Relaxed point defects in Hf2AlN (P63/mmc)

Each is one defect in a periodic cell, named by the atoms that it adds and removes. Nearby atoms may have rearranged, and its site needn't be the most stable one. Unless it was free, the lattice is the bulk crystal's, which may come from another functional.

O in place of one N atom (Al18Hf36N17O), relaxed in r2SCAN:
72
Lattice="-9.5523 0 0 4.7761 -8.2725 0 0 0 14.2382" pbc="T T T"
N -3.189 -5.523 0
N 0 -5.515 0.001
N 3.189 -5.523 0
N -1.587 -2.749 0
N 1.587 -2.749 0
N -6.377 0 0
N -3.175 0 0
O 0 0 0
Hf 0 -7.355 1.279
Hf -3.163 -7.341 1.305
Hf 3.163 -7.341 1.305
Hf -4.776 -4.598 1.278
Hf -1.594 -4.595 1.279
Hf 1.594 -4.595 1.279
Hf 0 -1.863 1.305
Hf -6.37 -1.837 1.278
Hf -3.182 -1.837 1.278
Al -4.776 -6.434 3.562
Al -1.594 -6.435 3.561
Al 1.594 -6.435 3.561
Al -6.366 -3.676 3.557
Al -3.186 -3.676 3.557
Al 0 -3.674 3.561
Al -7.96 -0.919 3.562
Al -4.776 -0.921 3.557
Al -1.592 -0.919 3.562
Hf -3.185 -7.354 5.839
Hf 0 -7.353 5.837
Hf 3.185 -7.354 5.839
Hf -4.776 -4.596 5.84
Hf -1.592 -4.596 5.837
Hf 1.592 -4.596 5.837
Hf -6.368 -1.838 5.84
Hf -3.184 -1.838 5.84
Hf 0 -1.838 5.839
N -3.184 -5.515 7.119
N 0 -5.515 7.118
N 3.184 -5.515 7.119
N -4.776 -2.758 7.12
N -1.592 -2.758 7.119
N 1.592 -2.758 7.119
N -6.368 0 7.119
N -3.184 0 7.119
N 0 0 7.119
Hf -4.776 -6.435 8.4
Hf -1.592 -6.434 8.399
Hf 1.592 -6.434 8.399
Hf -6.368 -3.677 8.401
Hf -3.184 -3.677 8.401
Hf 0 -3.677 8.399
Hf -7.961 -0.919 8.4
Hf -4.776 -0.919 8.401
Hf -1.592 -0.919 8.4
Al -3.184 -7.353 10.676
Al 0 -7.351 10.681
Al 3.184 -7.353 10.676
Al -4.776 -4.598 10.677
Al -1.59 -4.597 10.681
Al 1.59 -4.597 10.681
Al -6.37 -1.837 10.677
Al -3.182 -1.837 10.677
Al 0 -1.839 10.676
Hf -4.776 -6.409 12.933
Hf -7.939 -0.932 12.933
Hf -1.614 -0.932 12.933
Hf -1.594 -6.435 12.96
Hf 1.594 -6.435 12.96
Hf -6.37 -3.678 12.959
Hf -3.182 -3.678 12.959
Hf 0 -3.674 12.96
Hf -4.776 -0.917 12.959
N -4.776 -2.758 14.237

S in place of one N atom (Al18Hf36N17S), relaxed in r2SCAN:
72
Lattice="-9.5523 0 0 4.7761 -8.2725 0 0 0 14.2382" pbc="T T T"
S -4.773 -8.271 0.001
N -1.571 -8.27 0.001
N 1.578 -8.271 0.001
N -6.374 -5.498 0.001
N -3.172 -5.498 0.001
N -7.948 -2.771 0.001
N -4.772 -2.755 0.009
N -1.597 -2.77 0.001
Hf 0.004 -7.346 1.289
Hf -4.773 -4.585 1.284
Hf -1.584 -4.596 1.289
Hf 1.591 -4.596 1.29
Hf -6.357 -1.841 1.284
Hf -3.189 -1.841 1.285
Hf -3.073 -7.289 1.359
Hf 3.08 -7.289 1.359
Hf 0.004 -1.961 1.359
Al -4.772 -6.404 3.575
Al -1.541 -6.405 3.593
Al 1.549 -6.405 3.592
Al -6.365 -3.675 3.568
Al -3.18 -3.676 3.567
Al 0.004 -3.729 3.592
Al -7.932 -0.931 3.575
Al -4.774 -0.916 3.567
Al -1.616 -0.933 3.575
Hf -3.181 -7.351 5.836
Hf 3.188 -7.351 5.836
Hf -4.773 -4.593 5.847
Hf -6.364 -1.837 5.847
Hf -3.182 -1.837 5.846
Hf 0.004 -1.836 5.836
Hf 0.004 -7.353 5.851
Hf -1.59 -4.593 5.851
Hf 1.596 -4.593 5.851
N -4.773 -8.271 7.12
N -1.595 -8.271 7.12
N 1.602 -8.271 7.12
N -6.362 -5.519 7.12
N -3.184 -5.518 7.12
N 0.003 -5.513 7.121
N -7.96 -2.75 7.12
N -4.773 -2.756 7.119
N -1.586 -2.75 7.12
Hf -4.772 -6.432 8.404
Hf -1.588 -6.432 8.394
Hf 1.595 -6.432 8.394
Hf -6.366 -3.675 8.39
Hf -3.18 -3.675 8.39
Hf 0.003 -3.676 8.394
Hf -7.957 -0.917 8.404
Hf -4.773 -0.916 8.39
Hf -1.589 -0.917 8.404
Al -4.773 -4.538 10.648
Al -6.316 -1.865 10.648
Al -3.227 -1.863 10.648
Al 0.003 -7.353 10.673
Al -3.157 -7.338 10.666
Al 3.162 -7.335 10.666
Al -1.591 -4.594 10.673
Al 1.596 -4.593 10.673
Al 0.005 -1.867 10.666
Hf -4.773 -6.308 12.881
Hf -7.849 -0.979 12.881
Hf -1.696 -0.979 12.881
Hf -1.58 -6.428 12.957
Hf 1.588 -6.427 12.956
Hf -6.36 -3.672 12.951
Hf -3.185 -3.672 12.952
Hf 0.004 -3.684 12.956
Hf -4.772 -0.922 12.952
N 0.004 -5.513 14.231

H in place of one N atom (Al18HHf36N17), relaxed in r2SCAN:
72
Lattice="-9.5523 0 0 4.7761 -8.2725 0 0 0 14.2382" pbc="T T T"
N -3.169 -5.489 0
N 3.169 -5.489 0
N -4.776 -2.758 0.012
N -1.607 -2.784 0
N 1.607 -2.784 0
N -6.338 0 0
N -3.214 0 0
H 0 0 0
Hf 0 -7.354 1.284
Hf -3.164 -7.342 1.281
Hf 3.164 -7.342 1.281
Hf -4.776 -4.613 1.261
Hf -1.592 -4.596 1.284
Hf 1.592 -4.596 1.284
Hf 0 -1.861 1.281
Hf -6.383 -1.83 1.261
Hf -3.169 -1.83 1.261
Al -1.632 -6.457 3.558
Al 1.632 -6.457 3.558
Al -4.776 -6.441 3.568
Al -6.354 -3.669 3.559
Al -3.198 -3.669 3.559
Al 0 -3.63 3.558
Al -7.966 -0.916 3.568
Al -4.776 -0.935 3.559
Al -1.586 -0.916 3.568
Hf -3.186 -7.354 5.84
Hf 0 -7.356 5.83
Hf 3.186 -7.354 5.84
Hf -1.594 -4.595 5.83
Hf 1.594 -4.595 5.83
Hf 0 -1.836 5.84
Hf -4.776 -4.592 5.85
Hf -6.365 -1.84 5.85
Hf -3.187 -1.84 5.85
N -3.182 -5.512 7.119
N 0 -5.515 7.106
N 3.182 -5.512 7.119
N -4.776 -2.758 7.132
N -1.594 -2.761 7.119
N 1.594 -2.761 7.119
N -6.365 0 7.119
N -3.188 0 7.119
N 0 0 7.119
Hf -4.776 -6.436 8.398
Hf -1.589 -6.432 8.388
Hf 1.589 -6.432 8.388
Hf -6.37 -3.678 8.408
Hf -3.182 -3.678 8.408
Hf 0 -3.68 8.388
Hf -7.962 -0.918 8.398
Hf -4.776 -0.917 8.408
Hf -1.59 -0.918 8.398
Al -3.19 -7.357 10.67
Al 3.19 -7.357 10.67
Al 0 -7.337 10.679
Al -4.776 -4.642 10.681
Al -1.578 -4.604 10.679
Al 1.578 -4.604 10.679
Al -6.408 -1.815 10.681
Al -3.144 -1.815 10.681
Al 0 -1.831 10.67
Hf -4.776 -6.411 12.957
Hf -1.607 -6.443 12.978
Hf 1.607 -6.443 12.978
Hf -6.369 -3.677 12.954
Hf -3.184 -3.677 12.954
Hf 0 -3.659 12.978
Hf -7.941 -0.931 12.957
Hf -4.776 -0.919 12.954
Hf -1.612 -0.931 12.957
N 0 -5.515 14.226

F in place of one N atom (Al18FHf36N17), relaxed in r2SCAN:
72
Lattice="-9.5523 0 0 4.7761 -8.2725 0 0 0 14.2382" pbc="T T T"
N -3.197 -5.538 0
N 3.197 -5.538 0
N -4.776 -2.758 0.004
N -1.579 -2.734 0
N 1.579 -2.734 0
N -6.395 0 0
N -3.157 0 0
F 0 0 0
Hf 0 -7.351 1.28
Hf -4.776 -4.602 1.27
Hf -1.59 -4.597 1.28
Hf 1.59 -4.597 1.28
Hf -6.374 -1.835 1.27
Hf -3.178 -1.835 1.27
Hf -3.099 -7.304 1.366
Hf 3.099 -7.304 1.366
Hf 0 -1.937 1.366
Al -4.776 -6.419 3.575
Al -1.577 -6.425 3.58
Al 1.577 -6.425 3.58
Al -6.369 -3.677 3.558
Al -3.183 -3.677 3.558
Al 0 -3.694 3.58
Al -7.947 -0.927 3.575
Al -4.776 -0.918 3.558
Al -1.605 -0.927 3.575
Hf -3.185 -7.354 5.836
Hf 0 -7.354 5.844
Hf 3.185 -7.354 5.836
Hf -4.776 -4.593 5.845
Hf -1.593 -4.596 5.844
Hf 1.593 -4.596 5.844
Hf -6.366 -1.84 5.845
Hf -3.186 -1.84 5.845
Hf 0 -1.838 5.836
N -3.185 -5.517 7.119
N 0 -5.515 7.115
N 3.185 -5.517 7.119
N -4.776 -2.758 7.123
N -1.591 -2.755 7.119
N 1.591 -2.755 7.119
N -6.371 0 7.119
N -3.181 0 7.119
N 0 0 7.119
Hf -4.776 -6.435 8.402
Hf -1.59 -6.433 8.393
Hf 1.59 -6.433 8.393
Hf -6.369 -3.677 8.395
Hf -3.184 -3.677 8.395
Hf 0 -3.679 8.393
Hf -7.961 -0.919 8.402
Hf -4.776 -0.919 8.395
Hf -1.591 -0.919 8.402
Al 0 -7.355 10.68
Al -3.171 -7.346 10.664
Al 3.171 -7.346 10.664
Al -4.776 -4.578 10.658
Al -1.593 -4.595 10.68
Al 1.593 -4.595 10.68
Al 0 -1.853 10.664
Al -6.353 -1.847 10.658
Al -3.199 -1.847 10.658
Hf -4.776 -6.336 12.872
Hf -7.875 -0.968 12.872
Hf -1.677 -0.968 12.872
Hf -1.598 -6.437 12.968
Hf 1.598 -6.437 12.968
Hf -6.366 -3.675 12.959
Hf -3.187 -3.675 12.959
Hf 0 -3.67 12.968
Hf -4.776 -0.922 12.959
N 0 -5.515 14.234

C in place of one N atom (Al18CHf36N17), relaxed in r2SCAN:
72
Lattice="-9.5523 0 0 4.7761 -8.2725 0 0 0 14.2382" pbc="T T T"
C -4.773 -8.271 0.002
N -1.579 -8.271 0.001
N 1.587 -8.271 0.001
N -6.369 -5.505 0.001
N -3.176 -5.505 0.001
N 0.004 -5.513 -0.001
N -7.952 -2.763 0.001
N -4.772 -2.755 0.003
N -1.593 -2.763 0.001
Hf -3.174 -7.348 1.28
Hf 0.004 -7.349 1.283
Hf 3.182 -7.348 1.279
Hf -4.773 -4.593 1.279
Hf -1.586 -4.595 1.283
Hf 1.593 -4.595 1.283
Hf -6.364 -1.837 1.279
Hf -3.181 -1.837 1.28
Hf 0.003 -1.843 1.279
Al -4.773 -6.427 3.563
Al -1.58 -6.427 3.566
Al 1.59 -6.429 3.566
Al -6.365 -3.675 3.562
Al -3.181 -3.675 3.562
Al 0.003 -3.681 3.566
Al -7.952 -0.92 3.563
Al -4.774 -0.917 3.562
Al -1.595 -0.921 3.563
Hf -3.181 -7.351 5.84
Hf 0.004 -7.352 5.842
Hf 3.187 -7.351 5.841
Hf -4.773 -4.593 5.842
Hf -1.589 -4.593 5.842
Hf 1.596 -4.594 5.842
Hf -6.364 -1.837 5.842
Hf -3.181 -1.837 5.841
Hf 0.003 -1.837 5.84
N -4.773 -8.27 7.12
N -1.589 -8.271 7.12
N 1.596 -8.271 7.121
N -6.365 -5.514 7.12
N -3.181 -5.514 7.12
N 0.003 -5.513 7.121
N -7.957 -2.755 7.12
N -4.773 -2.756 7.12
N -1.589 -2.755 7.121
Hf -4.773 -6.432 8.4
Hf -1.588 -6.432 8.399
Hf 1.595 -6.432 8.399
Hf -6.365 -3.675 8.398
Hf -3.18 -3.675 8.398
Hf 0.004 -3.675 8.399
Hf -7.957 -0.917 8.4
Hf -4.773 -0.917 8.399
Hf -1.588 -0.917 8.4
Al 0.002 -7.351 10.679
Al -3.178 -7.35 10.678
Al 3.184 -7.348 10.677
Al -4.774 -4.587 10.675
Al -1.589 -4.595 10.679
Al 1.596 -4.594 10.679
Al -6.359 -1.841 10.675
Al -3.186 -1.84 10.675
Al 0.004 -1.841 10.677
Hf -4.773 -6.426 12.961
Hf -1.588 -6.432 12.962
Hf 1.595 -6.431 12.961
Hf -6.362 -3.673 12.958
Hf -3.182 -3.673 12.958
Hf 0.004 -3.675 12.961
Hf -7.951 -0.92 12.961
Hf -4.772 -0.919 12.958
Hf -1.594 -0.92 12.961

Si in place of one N atom (Al18Hf36N17Si), relaxed in r2SCAN:
72
Lattice="-9.5523 0 0 4.7761 -8.2725 0 0 0 14.2382" pbc="T T T"
N -3.165 -5.482 0
N 3.165 -5.482 0
N -4.776 -2.758 0.019
N -1.611 -2.791 0
N 1.611 -2.791 0
N -6.33 0 0
N -3.223 0 0
Si 0 0 0
Hf 0 -7.344 1.289
Hf -4.776 -4.592 1.279
Hf -1.584 -4.6 1.289
Hf 1.584 -4.6 1.289
Hf -6.365 -1.84 1.279
Hf -3.188 -1.84 1.279
Hf -3.052 -7.277 1.358
Hf 3.052 -7.277 1.358
Hf 0 -1.991 1.358
Al -4.776 -6.399 3.574
Al -1.539 -6.403 3.6
Al 1.539 -6.403 3.6
Al -6.372 -3.679 3.568
Al -3.181 -3.679 3.568
Al 0 -3.738 3.6
Al -7.93 -0.937 3.574
Al -4.776 -0.915 3.568
Al -1.622 -0.937 3.574
Hf -3.185 -7.354 5.833
Hf 3.185 -7.354 5.833
Hf -4.776 -4.593 5.848
Hf -6.366 -1.84 5.848
Hf -3.186 -1.84 5.848
Hf 0 -1.837 5.833
Hf 0 -7.356 5.854
Hf -1.594 -4.595 5.854
Hf 1.594 -4.595 5.854
N -3.188 -5.522 7.119
N 0 -5.515 7.117
N 3.188 -5.522 7.119
N -4.776 -2.758 7.121
N -1.588 -2.75 7.119
N 1.588 -2.75 7.119
N -6.377 0 7.119
N -3.176 0 7.119
N 0 0 7.119
Hf -4.776 -6.435 8.405
Hf -1.59 -6.433 8.39
Hf 1.59 -6.433 8.39
Hf -6.37 -3.678 8.385
Hf -3.182 -3.678 8.385
Hf 0 -3.679 8.39
Hf -7.961 -0.919 8.405
Hf -4.776 -0.917 8.385
Hf -1.591 -0.919 8.405
Al -4.776 -4.534 10.638
Al -6.315 -1.869 10.638
Al -3.238 -1.869 10.638
Al 0 -7.357 10.671
Al -3.154 -7.336 10.664
Al 3.154 -7.336 10.664
Al -1.595 -4.594 10.671
Al 1.595 -4.594 10.671
Al 0 -1.873 10.664
Hf -4.776 -6.281 12.88
Hf -6.36 -3.672 12.949
Hf -3.192 -3.672 12.949
Hf -7.828 -0.996 12.88
Hf -1.725 -0.996 12.88
Hf -4.776 -0.928 12.949
Hf -1.588 -6.432 12.959
Hf 1.588 -6.432 12.959
Hf 0 -3.681 12.959
N 0 -5.515 14.219

B in place of one N atom (Al18BHf36N17), relaxed in r2SCAN:
72
Lattice="-9.5523 0 0 4.7761 -8.2725 0 0 0 14.2382" pbc="T T T"
N -3.173 -5.496 0
N 3.173 -5.496 0
N -4.776 -2.758 0.008
N -1.603 -2.776 0
N 1.603 -2.776 0
N -6.347 0 0
N -3.205 0 0
B 0 0 0
Hf -3.154 -7.336 1.289
Hf 0 -7.348 1.282
Hf 3.154 -7.336 1.289
Hf -4.776 -4.597 1.274
Hf -1.588 -4.598 1.282
Hf 1.588 -4.598 1.282
Hf 0 -1.873 1.289
Hf -6.369 -1.838 1.274
Hf -3.183 -1.838 1.274
Al -4.776 -6.422 3.566
Al -1.581 -6.428 3.572
Al 1.581 -6.428 3.572
Al -6.367 -3.676 3.562
Al -3.185 -3.676 3.562
Al 0 -3.69 3.572
Al -7.949 -0.925 3.566
Al -4.776 -0.92 3.562
Al -1.603 -0.925 3.566
Hf -3.185 -7.354 5.839
Hf 0 -7.354 5.843
Hf 3.185 -7.354 5.839
Hf -4.776 -4.594 5.844
Hf -1.593 -4.595 5.843
Hf 1.593 -4.595 5.843
Hf -6.367 -1.839 5.844
Hf -3.185 -1.839 5.844
Hf 0 -1.838 5.839
N -3.185 -5.516 7.119
N 0 -5.515 7.117
N 3.185 -5.516 7.119
N -4.776 -2.758 7.121
N -1.591 -2.756 7.119
N 1.591 -2.756 7.119
N -6.37 0 7.119
N -3.182 0 7.119
N 0 0 7.119
Hf -4.776 -6.435 8.399
Hf -1.591 -6.433 8.394
Hf 1.591 -6.433 8.394
Hf -6.369 -3.677 8.395
Hf -3.183 -3.677 8.395
Hf 0 -3.678 8.394
Hf -7.961 -0.919 8.399
Hf -4.776 -0.918 8.395
Hf -1.591 -0.919 8.399
Al 0 -7.352 10.676
Al -3.173 -7.347 10.672
Al 3.173 -7.347 10.672
Al -4.776 -4.583 10.666
Al -1.591 -4.596 10.676
Al 1.591 -4.596 10.676
Al 0 -1.851 10.672
Al -6.357 -1.845 10.666
Al -3.195 -1.845 10.666
Hf -4.776 -6.399 12.949
Hf -7.93 -0.937 12.949
Hf -1.622 -0.937 12.949
Hf -1.593 -6.435 12.964
Hf 1.593 -6.435 12.964
Hf -6.364 -3.674 12.956
Hf -3.188 -3.674 12.956
Hf 0 -3.676 12.964
Hf -4.776 -0.924 12.956
N 0 -5.515 14.231

As in place of one N atom (Al18AsHf36N17), relaxed in r2SCAN:
72
Lattice="-9.5523 0 0 4.7761 -8.2725 0 0 0 14.2382" pbc="T T T"
N -3.171 -5.492 0
N 3.171 -5.492 0
N -4.776 -2.758 0.015
N -1.605 -2.781 0
N 1.605 -2.781 0
N -6.341 0 0
N -3.211 0 0
As 0 0 0
Hf 0 -7.344 1.289
Hf -4.776 -4.588 1.281
Hf -1.584 -4.6 1.289
Hf 1.584 -4.6 1.289
Hf -6.361 -1.842 1.281
Hf -3.191 -1.842 1.281
Hf -3.036 -7.268 1.388
Hf 3.036 -7.268 1.388
Hf 0 -2.009 1.388
Al -4.776 -6.397 3.577
Al -1.522 -6.394 3.607
Al 1.522 -6.394 3.607
Al 0 -3.758 3.607
Al -6.373 -3.679 3.567
Al -3.179 -3.679 3.567
Al -7.928 -0.938 3.577
Al -4.776 -0.914 3.567
Al -1.624 -0.938 3.577
Hf -3.184 -7.353 5.832
Hf 3.184 -7.353 5.832
Hf -4.776 -4.594 5.847
Hf -6.367 -1.839 5.847
Hf -3.186 -1.839 5.847
Hf 0 -1.838 5.832
Hf 0 -7.355 5.858
Hf -1.594 -4.595 5.858
Hf 1.594 -4.595 5.858
N -3.189 -5.523 7.119
N 0 -5.515 7.121
N 3.189 -5.523 7.119
N -4.776 -2.758 7.117
N -1.587 -2.749 7.119
N 1.587 -2.749 7.119
N -6.378 0 7.119
N -3.175 0 7.119
N 0 0 7.119
Hf -4.776 -6.434 8.406
Hf -1.59 -6.433 8.391
Hf 1.59 -6.433 8.391
Hf -6.37 -3.678 8.381
Hf -3.182 -3.678 8.381
Hf 0 -3.678 8.391
Hf -7.96 -0.919 8.406
Hf -4.776 -0.917 8.381
Hf -1.592 -0.919 8.406
Al -4.776 -4.515 10.631
Al -6.298 -1.879 10.631
Al -3.254 -1.879 10.631
Al 0 -7.359 10.671
Al -3.152 -7.335 10.661
Al 3.152 -7.335 10.661
Al -1.597 -4.593 10.671
Al 1.597 -4.593 10.671
Al 0 -1.876 10.661
Hf -4.776 -6.264 12.85
Hf -6.36 -3.672 12.949
Hf -3.192 -3.672 12.949
Hf -7.813 -1.004 12.85
Hf -1.74 -1.004 12.85
Hf -4.776 -0.928 12.949
Hf -1.585 -6.43 12.957
Hf 1.585 -6.43 12.957
Hf 0 -3.685 12.957
N 0 -5.515 14.223
